Relaxed structures: P4/nmm ThOSe(001) on Fm-3m CaSe(100)

1 cell of ThOSe(001) on 1 of CaSe(100), with [010] along [011]; the film is strained by +3.9% and +3.9% in the plane and −3.9% along its normal. The learned potential PET-MAD placed the film on the substrate, for up to three pairs of terminations. DFT then relaxed up to 6 Å on each side of the interface, with the rest of the substrate held and the rest of the film rigid, and the same atoms of each slab alone.

The interface (7 Ca, 8 O, 15 Se and 8 Th atoms), relaxed in r2SCAN+rVV10:
38
Lattice="4.1864 0 0 0 4.1864 0 0 0 60.48" pbc="T T F"
Se 2.094 2.092 7.513
Ca 0.001 4.185 7.625
Ca 2.094 2.093 10.479
Se 4.185 4.186 10.52
Ca 0 0 13.458
Se 2.093 2.093 13.458
Se 0 0 16.418
Ca 2.093 2.093 16.418
Ca 0 0 19.378
Se 2.093 2.093 19.378
Se 0.001 0.003 22.303
Ca 2.094 2.096 22.366
Ca 0.001 0.005 25.191
Se 2.095 2.099 25.4
Se 0.002 0.008 27.99
Th 2.094 2.102 29.056
O 2.096 0.009 30.314
O 0.004 2.102 30.314
Th 0.003 0.008 31.554
Se 2.097 2.102 32.713
Se 0.005 0.008 34.625
Th 2.098 2.099 35.797
O 2.097 0.006 37.054
O 0.004 2.1 37.057
Th 0.005 0.006 38.308
Se 2.097 2.102 39.483
Se 0.005 0.008 41.395
Th 2.098 2.099 42.567
O 2.097 0.006 43.824
O 0.004 2.1 43.827
Th 0.005 0.006 45.078
Se 2.097 2.102 46.253
Se 0.005 0.008 48.165
Th 2.096 2.1 49.318
O 2.099 0.008 50.554
O 0.004 2.098 50.556
Th 0.001 0.005 51.754
Se 2.089 2.106 52.979

The strained slab of P4/nmm ThOSe(001) alone (8 O, 8 Se and 8 Th atoms), relaxed in r2SCAN+rVV10:
24
Lattice="4.1864 0 0 0 4.1864 0 0 0 38.4" pbc="T T F"
Se 0.005 0.013 6.594
Th 2.097 2.106 7.846
O 2.097 0.013 9.079
O 0.005 2.106 9.079
Th 0.004 0.013 10.315
Se 2.098 2.106 11.473
Se 0.005 0.012 13.385
Th 2.099 2.103 14.558
O 2.097 0.011 15.814
O 0.005 2.104 15.817
Th 0.005 0.011 17.068
Se 2.098 2.106 18.243
Se 0.005 0.012 20.155
Th 2.099 2.103 21.328
O 2.097 0.011 22.584
O 0.005 2.104 22.587
Th 0.005 0.011 23.838
Se 2.098 2.106 25.013
Se 0.005 0.012 26.925
Th 2.096 2.104 28.079
O 2.1 0.012 29.314
O 0.005 2.102 29.316
Th 0.001 0.009 30.514
Se 2.09 2.11 31.739
